Crystal record: RbBrF (I4/mmm)

RbBrF was built from RbClF (I4/mmm; itself a constructed crystal) by replacing Cl by Br.

How was it computed?
Structure relaxed by HSE06 in our DFT code. Relaxed separately: r2SCAN (our DFT code) and the machine-learned potential SevenNet-l3i5.

Computing times, on virtual CPUs of a shared AMD EPYC server
Method | k-points | One run
HSE06 (our DFT code) | 6×6×6 | 28 s on 4 CPUs
HSE06 (VASP) | 4×4×4 | not given
r2SCAN (our DFT code) | 6×6×6 | 23 s on 1 CPU
TPSS (Quantum ESPRESSO) | 6×6×6 | not given
TM (VASP) | 6×6×6 | not given
M06-2X (VASP) | 3×3×3 | not given
SevenNet-l3i5 | n/a | under 1 s on 1 CPU
One run is the wall time to compute the 6-atom cell from scratch, at fixed geometry with those k-points, plus any analysis of its bands, orbitals and charges, which differs between methods. Semilocal runs correct the energies, forces and stresses of HSE06 (VASP) for a coarse k-mesh, and a single run's time leaves them out.

The formation energy's elemental references include the Br2 molecule.

Where are the atoms?
{"space_group": "I4/mmm (No. 139)", "abc_angstrom": [4.088, 4.088, 19.83], "angles": [90, 90, 90], "sites": [["F", "4e", 0, 0, 0.3142], ["Br", "4e", 0, 0, 0.441], ["Rb", "4e", 0, 0, 0.1744]]}

What does the calculation predict?
Property | Method and value
Band gap (eV) | HSE06 gives 3.66, r2SCAN gives 2.56
Formation energy (eV/atom) | HSE06 gives −1.869, r2SCAN gives −2.019, SevenNet-l3i5 gives −1.881
Volume per atom (Å³) | HSE06 gives 27.61, r2SCAN gives 26.73, SevenNet-l3i5 gives 28.56
Bulk modulus (GPa) | SevenNet-l3i5 gives 18
Harmonic-mean electron mass (m_e) | HSE06 gives 1.130, r2SCAN gives 1.254

In HSE06 the gap is indirect; the valence edge is mainly Br p; the conduction edge is mainly Br p. M06-2X typically makes a semiconductor's gap 2.3 eV too wide. The hybrid M06-2X in the program VASP disagrees on the band gap, giving 6.40 eV. Local-orbital LDA in the program CP2K disagrees on the volume per atom, giving 24.57 Å³. The cohesive energies that follow leave out zero-point motion and spin-orbit coupling. Auxiliary-field quantum Monte Carlo (AFQMC, in our DFT code with VASP) gives a cohesive energy of 2.99 ± 0.09 eV/atom at the HSE06 geometry, while PBEsol gives 3.07, r2SCAN gives 2.92, Hartree-Fock gives 1.77 and the RPA on Hartree-Fock's orbitals gives 2.71.

What is known of its stability?
At 0 K, PBEsol in our DFT code finds no imaginary vibration at the zone centre, though SevenNet-l3i5 finds it unstable, with imaginary vibration in a supercell of 24 atoms (down to 36i cm⁻¹).